Relaxed structures from a DFT study of Cl substituting for Ni at the (111) twin boundary in MnP-type NiSi

They can include metastable forms and reference structures, such as a clean host or a free molecule. Learned potentials proposed many of the starting structures, and made any amorphous part.

A slab (1 Cl, 119 Ni and 120 Si atoms), relaxed in r2SCAN with the first 42 atoms held:
240
Lattice="10.3848 6.2326 0 -7.9396 6.2326 0 0 0 37.08" pbc="T T F"
Si -6.46 6.604 17.323
Si -0.352 6.603 17.323
Si 5.756 6.603 17.323
Ni -4.723 5.061 17.432
Ni 1.385 5.062 17.432
Ni 7.494 5.061 17.432
Si -2.501 4.282 17.643
Si 3.607 4.282 17.643
Si 1.776 10.515 17.643
Ni 2.162 2.571 17.686
Si -0.055 3.265 17.675
Ni 0.33 8.804 17.686
Ni 6.438 8.804 17.686
Si -1.886 9.498 17.675
Si 4.222 9.498 17.675
Si -4.05 7.264 17.844
Si 2.059 7.263 17.844
Si 8.167 7.263 17.844
Ni 0.085 1.333 18.978
Ni -0.811 5.036 18.977
Ni 5.298 5.035 18.977
Ni -1.746 7.565 18.978
Ni 4.362 7.565 18.978
Ni 3.466 11.268 18.977
Si -4.04 7.27 20.108
Si 2.068 7.269 20.108
Si 8.176 7.269 20.108
Ni 2.168 2.575 20.275
Si -0.048 3.268 20.272
Si -2.494 4.283 20.309
Si 3.614 4.283 20.309
Ni 0.337 8.808 20.275
Ni 6.445 8.808 20.275
Si -1.879 9.5 20.272
Si 4.229 9.5 20.272
Si 1.783 10.516 20.309
Ni -4.713 5.064 20.511
Ni 1.395 5.064 20.511
Ni 7.504 5.064 20.511
Si -6.449 6.605 20.629
Si -0.341 6.605 20.629
Si 5.767 6.605 20.629
Cl 3.624 3.883 5.636
Ni -0.967 0.975 6.474
Ni -2.761 7.192 6.509
Ni 3.291 7.232 6.578
Ni -1.691 4.869 6.87
Ni 2.584 11.168 6.861
Si -5.619 5.256 7.197
Si 0.471 5.307 7.19
Si 6.605 5.248 7.274
Si 0.719 1.884 7.526
Si -1.799 2.773 7.455
Si 4.365 2.795 7.462
Si -1.106 8.186 7.498
Si 4.971 8.207 7.533
Si 2.483 9.064 7.474
Ni -3.941 3.647 7.62
Ni 2.14 3.647 7.601
Ni 0.321 9.907 7.596
Ni 7.11 7.369 7.83
Ni -5.049 7.363 7.907
Ni 1.028 7.395 7.878
Si -3.342 5.8 8.056
Si 2.753 5.826 8.134
Si 8.885 5.847 8.088
Ni 5.008 6.198 8.717
Ni -7.135 6.205 8.838
Ni -1.054 6.233 8.793
Ni -0.164 3.703 8.872
Ni 5.951 3.72 8.887
Ni 4.142 9.956 8.934
Si -4.011 4.029 9.803
Si 2.083 4.034 9.784
Si 0.268 10.255 9.791
Ni -2.266 2.525 9.911
Ni 3.846 2.556 9.909
Ni 2.028 8.759 9.934
Si -0.004 1.766 10.104
Si -5.473 7.002 10.139
Si 0.637 6.975 10.106
Si 6.723 6.966 10.071
Si -1.821 8.003 10.106
Si 4.283 7.985 10.107
Ni -3.234 6.237 10.305
Ni 8.989 6.217 10.345
Ni 2.882 6.224 10.372
Si -1.507 4.678 10.468
Si 4.609 4.688 10.457
Si 2.759 10.892 10.498
Ni -5.392 4.996 11.281
Ni 0.717 4.989 11.288
Ni 6.832 4.988 11.281
Ni 1.691 2.508 11.524
Ni -0.135 8.73 11.53
Ni 5.969 8.722 11.523
Si -2.159 2.813 12.197
Si 3.953 2.815 12.198
Si 2.121 9.046 12.219
Ni -0.441 1.296 12.441
Ni -2.271 7.527 12.436
Ni 3.837 7.522 12.448
Si -3.669 5.76 12.596
Si 2.428 5.757 12.629
Si 8.545 5.758 12.616
Si -0.027 6.744 12.669
Si 6.086 6.742 12.659
Si -6.134 6.753 12.671
Ni -1.428 4.98 12.786
Ni 4.682 4.986 12.775
Ni 2.851 11.218 12.797
Si 0.282 3.451 13.028
Si -1.55 9.684 13.024
Si 4.562 9.682 13.022
Ni -3.557 3.759 13.732
Ni 2.554 3.753 13.736
Ni 0.717 9.99 13.74
Ni -4.405 7.505 13.99
Ni 1.697 7.508 13.995
Ni 7.804 7.508 13.985
Si -0.323 1.559 14.73
Si -2.151 7.789 14.728
Si 3.953 7.792 14.735
Ni -6.543 6.265 14.979
Ni -0.434 6.262 14.982
Ni 5.67 6.266 14.974
Si -1.844 4.518 15.083
Si 4.266 4.519 15.08
Si 2.433 10.752 15.087
Si -4.308 5.502 15.17
Si 1.801 5.501 15.176
Si 7.905 5.507 15.173
Ni 0.405 3.72 15.311
Ni -1.426 9.954 15.308
Ni 4.682 9.956 15.306
Si 2.118 2.2 15.479
Si 0.282 8.432 15.482
Si 6.393 8.435 15.478
Ni -1.718 2.547 16.218
Ni -3.548 8.78 16.217
Ni 2.559 8.781 16.221
Ni -2.575 6.267 16.492
Ni 3.537 6.266 16.499
Ni 9.644 6.268 16.497
Ni -2.56 6.27 21.451
Ni 3.548 6.27 21.451
Ni 9.656 6.27 21.45
Ni -1.708 2.551 21.734
Ni -3.538 8.784 21.734
Ni 2.57 8.784 21.734
Si 2.128 2.2 22.477
Si 0.296 8.433 22.477
Si 6.404 8.433 22.477
Ni 0.418 3.721 22.634
Ni -1.414 9.954 22.634
Ni 4.695 9.954 22.633
Si -4.299 5.506 22.773
Si 1.809 5.506 22.773
Si 7.917 5.506 22.773
Si -1.832 4.523 22.87
Si 4.276 4.523 22.87
Si 2.445 10.756 22.87
Ni -6.535 6.267 22.979
Ni -0.427 6.267 22.979
Ni 5.682 6.266 22.978
Si -0.311 1.56 23.217
Si -2.143 7.793 23.217
Si 3.966 7.793 23.217
Ni -4.397 7.506 23.961
Ni 1.711 7.505 23.961
Ni 7.819 7.505 23.961
Ni -3.55 3.762 24.211
Ni 2.558 3.762 24.211
Ni 0.727 9.994 24.21
Si 0.297 3.451 24.923
Si -1.534 9.684 24.923
Si 4.574 9.684 24.923
Ni -1.417 4.989 25.171
Ni 4.692 4.989 25.171
Ni 2.86 11.222 25.171
Si -3.661 5.759 25.341
Si 2.447 5.759 25.341
Si 8.555 5.759 25.341
Si -6.113 6.743 25.293
Si -0.005 6.743 25.293
Si 6.103 6.743 25.293
Ni -0.423 1.291 25.507
Ni -2.254 7.524 25.507
Ni 3.854 7.524 25.507
Si -2.145 2.816 25.722
Si 3.963 2.816 25.722
Si 2.132 9.049 25.722
Ni 1.707 2.498 26.433
Ni -0.124 8.731 26.433
Ni 5.985 8.731 26.433
Ni -5.367 4.978 26.662
Ni 0.741 4.978 26.662
Ni 6.849 4.978 26.662
Si -1.504 4.681 27.48
Si 4.604 4.681 27.48
Si 2.773 10.914 27.48
Ni -3.214 6.213 27.618
Ni 2.894 6.213 27.618
Ni 9.002 6.213 27.618
Si 0.032 1.73 27.831
Si -1.799 7.963 27.831
Si 4.309 7.962 27.831
Si -5.476 6.953 27.866
Si 0.633 6.953 27.867
Si 6.741 6.953 27.867
Ni -2.243 2.5 27.985
Ni 3.865 2.5 27.985
Ni 2.034 8.733 27.985
Si -3.955 4.055 28.172
Si 2.153 4.055 28.172
Si 0.321 10.288 28.172
Ni -0.108 3.716 28.951
Ni 6 3.716 28.951
Ni 4.169 9.949 28.951
Ni -7.187 6.203 29.249
Ni -1.079 6.204 29.249
Ni 5.029 6.203 29.249
Si -3.224 5.888 30.005
Si 2.884 5.888 30.006
Si 8.992 5.888 30.006
Ni -5.085 7.358 30.093
Ni 1.023 7.359 30.093
Ni 7.131 7.359 30.093
Si -1.766 2.76 30.346
Si 4.342 2.76 30.346
Ni -3.908 3.616 30.337
Ni 2.2 3.616 30.337
Si 2.511 8.993 30.346
Ni 0.369 9.849 30.337
Si 0.617 1.974 30.392
Si -1.214 8.207 30.392
Si 4.894 8.207 30.392
Si -5.508 5.211 30.597
Si 0.6 5.211 30.597
Si 6.708 5.211 30.597

A slab (1 Cl, 119 Ni and 120 Si atoms), relaxed in r2SCAN with the first 42 atoms held:
240
Lattice="10.3848 6.2326 0 -7.9396 6.2326 0 0 0 37.08" pbc="T T F"
Si -6.46 6.604 17.323
Si -0.352 6.603 17.323
Si 5.756 6.603 17.323
Ni -4.723 5.061 17.432
Ni 1.385 5.062 17.432
Ni 7.494 5.061 17.432
Si -2.501 4.282 17.643
Si 3.607 4.282 17.643
Si 1.776 10.515 17.643
Ni 2.162 2.571 17.686
Si -0.055 3.265 17.675
Ni 0.33 8.804 17.686
Ni 6.438 8.804 17.686
Si -1.886 9.498 17.675
Si 4.222 9.498 17.675
Si -4.05 7.264 17.844
Si 2.059 7.263 17.844
Si 8.167 7.263 17.844
Ni 0.085 1.333 18.978
Ni -0.811 5.036 18.977
Ni 5.298 5.035 18.977
Ni -1.746 7.565 18.978
Ni 4.362 7.565 18.978
Ni 3.466 11.268 18.977
Si -4.04 7.27 20.108
Si 2.068 7.269 20.108
Si 8.176 7.269 20.108
Ni 2.168 2.575 20.275
Si -0.048 3.268 20.272
Si -2.494 4.283 20.309
Si 3.614 4.283 20.309
Ni 0.337 8.808 20.275
Ni 6.445 8.808 20.275
Si -1.879 9.5 20.272
Si 4.229 9.5 20.272
Si 1.783 10.516 20.309
Ni -4.713 5.064 20.511
Ni 1.395 5.064 20.511
Ni 7.504 5.064 20.511
Si -6.449 6.605 20.629
Si -0.341 6.605 20.629
Si 5.767 6.605 20.629
Ni -1.01 0.981 6.476
Ni -2.842 7.397 6.55
Ni 3.315 7.269 6.564
Ni -1.707 4.92 6.854
Ni 2.579 11.16 6.871
Si 0.481 5.246 7.197
Si -5.625 5.274 7.203
Si 6.633 5.236 7.269
Si -1.803 2.812 7.446
Si 0.683 1.875 7.515
Si -1.088 8.183 7.534
Si 4.99 8.23 7.538
Si 2.483 9.059 7.505
Si 4.255 2.949 7.586
Ni 2.095 3.598 7.627
Ni -3.939 3.684 7.607
Ni 0.334 9.898 7.62
Ni 7.117 7.379 7.825
Ni 1.062 7.347 7.887
Ni -5.079 7.395 7.892
Si 2.814 5.7 7.977
Si -3.349 5.865 8.03
Si 8.892 5.852 8.101
Ni 5.02 6.198 8.682
Ni -7.144 6.205 8.842
Ni -1.044 6.228 8.798
Ni -0.165 3.69 8.908
Ni 5.98 3.726 8.94
Ni 4.15 9.964 8.941
Si -4.003 4.047 9.79
Si 2.088 4.016 9.792
Si 0.276 10.263 9.812
Ni -2.269 2.527 9.904
Ni 2.029 8.759 9.933
Ni 3.865 2.533 9.957
Si -0.001 1.757 10.123
Si -5.47 6.999 10.127
Si 0.634 6.979 10.114
Si 6.725 6.963 10.06
Si -1.812 7.99 10.116
Si 4.28 7.977 10.085
Ni -3.228 6.224 10.315
Ni 2.868 6.212 10.271
Ni 8.988 6.217 10.356
Si -1.514 4.669 10.473
Si 4.601 4.698 10.457
Si 2.761 10.891 10.503
Ni -5.391 4.998 11.277
Ni 0.715 4.984 11.281
Ni 6.828 4.996 11.289
Ni 1.692 2.504 11.54
Ni -0.134 8.73 11.54
Ni 5.965 8.723 11.503
Si -2.166 2.804 12.197
Si 3.954 2.826 12.224
Si 2.122 9.047 12.22
Ni -2.275 7.527 12.442
Ni 3.835 7.519 12.425
Ni -0.441 1.291 12.452
Si -3.676 5.759 12.604
Si 2.435 5.757 12.585
Si 8.54 5.76 12.624
Si -6.133 6.748 12.675
Si -0.029 6.738 12.666
Si 6.084 6.751 12.659
Ni -1.434 4.978 12.782
Ni 4.681 4.993 12.78
Ni 2.851 11.216 12.8
Si 0.275 3.451 13.029
Si -1.55 9.688 13.03
Si 4.565 9.681 13.012
Ni -3.56 3.756 13.731
Ni 2.546 3.764 13.737
Ni 0.717 9.99 13.743
Ni -4.408 7.507 13.994
Ni 1.697 7.503 13.984
Ni 7.804 7.51 13.99
Si -0.323 1.559 14.737
Si -2.152 7.791 14.732
Si 3.951 7.788 14.723
Ni -6.544 6.265 14.981
Ni -0.436 6.263 14.978
Ni 5.67 6.267 14.976
Si -1.846 4.517 15.081
Si 4.266 4.52 15.08
Si 2.432 10.752 15.09
Si -4.31 5.5 15.169
Si 1.799 5.505 15.17
Si 7.905 5.507 15.175
Ni 0.404 3.723 15.31
Ni -1.424 9.954 15.313
Ni 4.679 9.952 15.3
Si 2.116 2.203 15.48
Si 0.286 8.43 15.479
Si 6.391 8.435 15.479
Ni -1.719 2.548 16.221
Ni -3.549 8.782 16.219
Ni 2.561 8.779 16.218
Ni -2.575 6.266 16.492
Ni 3.535 6.267 16.494
Ni 9.645 6.268 16.5
Ni 9.657 6.27 21.449
Ni -2.562 6.271 21.453
Ni 3.548 6.268 21.454
Ni -1.708 2.549 21.733
Ni -3.538 8.783 21.737
Ni 2.571 8.785 21.734
Si 2.133 2.199 22.481
Si 0.295 8.431 22.473
Si 6.406 8.433 22.477
Ni 0.42 3.717 22.628
Ni -1.415 9.953 22.637
Ni 4.697 9.957 22.636
Si -4.299 5.51 22.775
Si 1.813 5.498 22.773
Si 7.918 5.504 22.771
Si -1.833 4.522 22.861
Si 4.278 4.521 22.879
Si 2.447 10.758 22.869
Ni -6.532 6.267 22.981
Ni -0.423 6.262 22.967
Ni 5.683 6.265 22.981
Si -0.312 1.556 23.214
Si -2.14 7.791 23.221
Si 3.971 7.795 23.215
Ni -4.394 7.505 23.972
Ni 1.717 7.506 23.951
Ni 7.818 7.5 23.962
Ni -3.55 3.765 24.211
Ni 2.567 3.756 24.222
Ni 0.729 9.993 24.205
Si 0.299 3.441 24.913
Si -1.536 9.683 24.926
Si 4.578 9.687 24.926
Ni -1.412 4.984 25.146
Ni 4.694 4.983 25.192
Ni 2.864 11.223 25.17
Si 2.452 5.763 25.331
Si 8.557 5.751 25.347
Si -6.11 6.742 25.301
Si -0.005 6.741 25.269
Si 6.104 6.737 25.295
Si -3.651 5.759 25.361
Ni -0.424 1.284 25.504
Ni -2.249 7.523 25.51
Ni 3.86 7.527 25.504
Si -2.14 2.815 25.714
Si 2.138 9.052 25.714
Si 3.964 2.807 25.76
Ni 1.704 2.499 26.436
Ni -0.114 8.728 26.416
Ni 5.991 8.728 26.432
Ni 0.735 4.978 26.636
Ni -5.366 4.98 26.67
Ni 6.85 4.971 26.67
Si -1.521 4.681 27.447
Si 4.621 4.678 27.514
Si 2.773 10.915 27.484
Ni 2.906 6.223 27.593
Ni 8.997 6.206 27.628
Ni -3.22 6.233 27.652
Si 0.034 1.711 27.831
Si 0.646 6.955 27.832
Si -1.802 7.984 27.822
Si 4.32 7.961 27.837
Si -5.464 6.967 27.875
Si 6.744 6.952 27.867
Ni -2.242 2.5 27.976
Ni 3.863 2.526 28.029
Ni 2.042 8.732 27.973
Si 2.152 4.078 28.139
Si -3.952 4.055 28.171
Si 0.313 10.271 28.172
Ni -0.111 3.705 28.898
Ni 5.982 3.694 29.034
Ni 4.177 9.947 28.955
Ni -1.045 6.169 29.197
Ni -7.161 6.202 29.258
Ni 5.049 6.198 29.26
Si -3.187 5.897 30.025
Si 2.909 5.888 29.986
Si 9.022 5.856 30.014
Ni 1.04 7.334 30.066
Ni -5.046 7.358 30.12
Ni 7.164 7.351 30.091
Si -1.731 2.756 30.329
Ni -3.879 3.616 30.335
Ni 2.245 3.589 30.265
Si -1.173 8.141 30.333
Si 2.523 8.965 30.339
Ni 0.385 9.826 30.328
Si 0.646 1.987 30.388
Si 4.92 8.205 30.393
Si 0.644 5.169 30.535
Si 4.424 2.674 30.641
Si -5.478 5.21 30.584
Si 6.732 5.213 30.6
Cl 4.548 3.369 32.638

A slab (120 Ni and 120 Si atoms), relaxed in r2SCAN with the first 42 atoms held:
240
Lattice="10.3848 6.2326 0 -7.9396 6.2326 0 0 0 37.08" pbc="T T F"
Si -6.46 6.604 17.323
Si -0.352 6.603 17.323
Si 5.756 6.603 17.323
Ni -4.723 5.061 17.432
Ni 1.385 5.062 17.432
Ni 7.494 5.061 17.432
Si -2.501 4.282 17.643
Si 3.607 4.282 17.643
Si 1.776 10.515 17.643
Ni 2.162 2.571 17.686
Si -0.055 3.265 17.675
Ni 0.33 8.804 17.686
Ni 6.438 8.804 17.686
Si -1.886 9.498 17.675
Si 4.222 9.498 17.675
Si -4.05 7.264 17.844
Si 2.059 7.263 17.844
Si 8.167 7.263 17.844
Ni 0.085 1.333 18.978
Ni -0.811 5.036 18.977
Ni 5.298 5.035 18.977
Ni -1.746 7.565 18.978
Ni 4.362 7.565 18.978
Ni 3.466 11.268 18.977
Si -4.04 7.27 20.108
Si 2.068 7.269 20.108
Si 8.176 7.269 20.108
Ni 2.168 2.575 20.275
Si -0.048 3.268 20.272
Si -2.494 4.283 20.309
Si 3.614 4.283 20.309
Ni 0.337 8.808 20.275
Ni 6.445 8.808 20.275
Si -1.879 9.5 20.272
Si 4.229 9.5 20.272
Si 1.783 10.516 20.309
Ni -4.713 5.064 20.511
Ni 1.395 5.064 20.511
Ni 7.504 5.064 20.511
Si -6.449 6.605 20.629
Si -0.341 6.605 20.629
Si 5.767 6.605 20.629
Ni -1.831 9.554 6.268
Ni -0.956 0.985 6.506
Ni 3.36 7.229 6.543
Ni 4.346 4.889 6.81
Ni -1.652 4.858 6.875
Ni 2.619 11.146 6.862
Si 6.564 5.3 7.13
Si 0.521 5.223 7.215
Si -5.588 5.261 7.222
Si 4.309 2.736 7.412
Si 0.722 1.909 7.541
Si -1.775 2.786 7.486
Si 2.516 9.041 7.477
Ni 2.168 3.608 7.635
Ni -3.911 3.687 7.601
Si -1.055 8.057 7.578
Si 5.025 8.203 7.55
Ni 0.366 9.845 7.609
Si -3.281 5.942 7.942
Ni 1.088 7.337 7.898
Ni -5.051 7.366 7.913
Ni 7.158 7.364 7.864
Si 8.863 5.782 8.043
Si 2.779 5.781 8.071
Ni -7.141 6.214 8.827
Ni -1.036 6.194 8.808
Ni 5.069 6.218 8.783
Ni -0.132 3.7 8.943
Ni 5.982 3.7 8.935
Ni 4.156 9.963 8.936
Si 2.098 4.023 9.811
Si -3.998 4.07 9.772
Si 0.253 10.247 9.785
Ni -2.262 2.54 9.905
Ni 3.859 2.535 9.922
Ni 2.021 8.767 9.919
Si -0.004 1.748 10.122
Si -5.479 6.993 10.141
Si 0.637 6.978 10.133
Si 6.73 6.994 10.106
Si -1.819 7.989 10.107
Si 4.28 7.99 10.103
Ni -3.239 6.229 10.299
Ni 2.874 6.221 10.324
Ni 8.968 6.216 10.303
Si -1.522 4.671 10.494
Si 4.604 4.673 10.46
Si 2.754 10.903 10.491
Ni -5.389 4.991 11.281
Ni 0.721 4.985 11.301
Ni 6.831 4.998 11.276
Ni 1.691 2.499 11.54
Ni -0.134 8.729 11.539
Ni 5.97 8.745 11.515
Si -2.162 2.808 12.203
Si 3.951 2.821 12.206
Si 2.119 9.048 12.209
Ni -0.445 1.287 12.443
Ni -2.275 7.529 12.436
Ni 3.835 7.528 12.438
Si -3.669 5.759 12.592
Si 2.437 5.763 12.61
Si 8.544 5.754 12.599
Si -6.136 6.742 12.676
Si -0.032 6.744 12.679
Si 6.082 6.755 12.661
Ni -1.428 4.979 12.796
Ni 4.684 4.988 12.779
Ni 2.851 11.213 12.799
Si 0.277 3.445 13.034
Si -1.549 9.691 13.021
Si 4.562 9.683 13.022
Ni -3.559 3.76 13.733
Ni 2.547 3.76 13.734
Ni 0.718 9.991 13.74
Ni -4.407 7.507 13.986
Ni 1.698 7.508 13.992
Ni 7.806 7.505 13.988
Si -0.323 1.555 14.733
Si -2.153 7.79 14.729
Si 3.955 7.79 14.729
Ni -6.542 6.263 14.981
Ni -0.436 6.263 14.984
Ni 5.673 6.266 14.976
Si -1.845 4.518 15.086
Si 4.265 4.52 15.08
Si 2.432 10.751 15.089
Si -4.308 5.504 15.169
Si 1.799 5.503 15.173
Si 7.907 5.504 15.17
Ni 0.406 3.719 15.314
Ni -1.428 9.955 15.305
Ni 4.683 9.954 15.307
Si 2.119 2.2 15.479
Si 0.283 8.434 15.481
Si 6.394 8.434 15.478
Ni -1.718 2.547 16.219
Ni -3.548 8.781 16.218
Ni 2.56 8.779 16.22
Ni -2.574 6.267 16.494
Ni 3.536 6.267 16.494
Ni 9.643 6.267 16.496
Ni -2.56 6.27 21.451
Ni 3.548 6.27 21.451
Ni 9.656 6.27 21.45
Ni -1.707 2.551 21.734
Ni -3.538 8.784 21.734
Ni 2.569 8.784 21.734
Si 2.128 2.2 22.477
Si 0.296 8.432 22.477
Si 6.404 8.432 22.477
Ni 0.418 3.721 22.634
Ni -1.413 9.954 22.634
Ni 4.695 9.954 22.634
Si -4.299 5.506 22.773
Si 1.809 5.506 22.773
Si 7.917 5.506 22.773
Si -1.832 4.523 22.87
Si 4.276 4.523 22.87
Si 2.445 10.756 22.87
Ni -6.535 6.267 22.978
Ni -0.427 6.266 22.978
Ni 5.681 6.266 22.979
Si -0.311 1.56 23.217
Si -2.142 7.793 23.217
Si 3.966 7.793 23.217
Ni -4.397 7.505 23.961
Ni 1.711 7.505 23.961
Ni 7.819 7.505 23.961
Ni -3.55 3.761 24.211
Ni 2.558 3.761 24.211
Ni 0.727 9.994 24.21
Si 0.297 3.451 24.923
Si -1.534 9.684 24.923
Si 4.574 9.683 24.923
Ni -1.416 4.989 25.171
Ni 4.692 4.989 25.171
Ni 2.86 11.221 25.171
Si -3.661 5.759 25.341
Si 2.447 5.759 25.341
Si 8.556 5.759 25.341
Si -6.113 6.743 25.293
Si -0.005 6.742 25.293
Si 6.104 6.742 25.293
Ni -0.422 1.291 25.507
Ni -2.254 7.523 25.507
Ni 3.855 7.523 25.507
Si -2.145 2.816 25.722
Si 3.963 2.816 25.722
Si 2.132 9.049 25.722
Ni 1.708 2.498 26.433
Ni -0.123 8.731 26.433
Ni 5.985 8.731 26.433
Ni -5.367 4.978 26.662
Ni 0.741 4.978 26.662
Ni 6.849 4.978 26.662
Si -1.504 4.681 27.48
Si 4.605 4.681 27.48
Si 2.773 10.914 27.48
Ni -3.214 6.213 27.618
Ni 2.894 6.213 27.618
Ni 9.003 6.213 27.618
Si 0.032 1.73 27.831
Si -1.799 7.962 27.831
Si 4.309 7.962 27.831
Si -5.475 6.952 27.867
Si 0.633 6.952 27.867
Si 6.741 6.952 27.867
Ni -2.243 2.5 27.985
Ni 3.866 2.5 27.985
Ni 2.034 8.733 27.985
Si -3.955 4.055 28.172
Si 2.153 4.055 28.172
Si 0.322 10.288 28.172
Ni -0.107 3.716 28.951
Ni 6.001 3.716 28.951
Ni 4.169 9.949 28.951
Ni -7.187 6.203 29.249
Ni -1.078 6.203 29.249
Ni 5.03 6.203 29.25
Si -3.224 5.888 30.006
Si 2.884 5.887 30.006
Si 8.992 5.888 30.005
Ni -5.085 7.358 30.093
Ni 1.023 7.358 30.093
Ni 7.131 7.358 30.094
Si -1.765 2.76 30.346
Si 4.343 2.76 30.346
Ni -3.907 3.616 30.337
Ni 2.2 3.616 30.337
Si 2.511 8.992 30.346
Ni 0.369 9.849 30.337
Si 0.618 1.974 30.392
Si -1.213 8.207 30.392
Si 4.894 8.207 30.392
Si -5.508 5.211 30.597
Si 0.601 5.211 30.597
Si 6.709 5.211 30.597
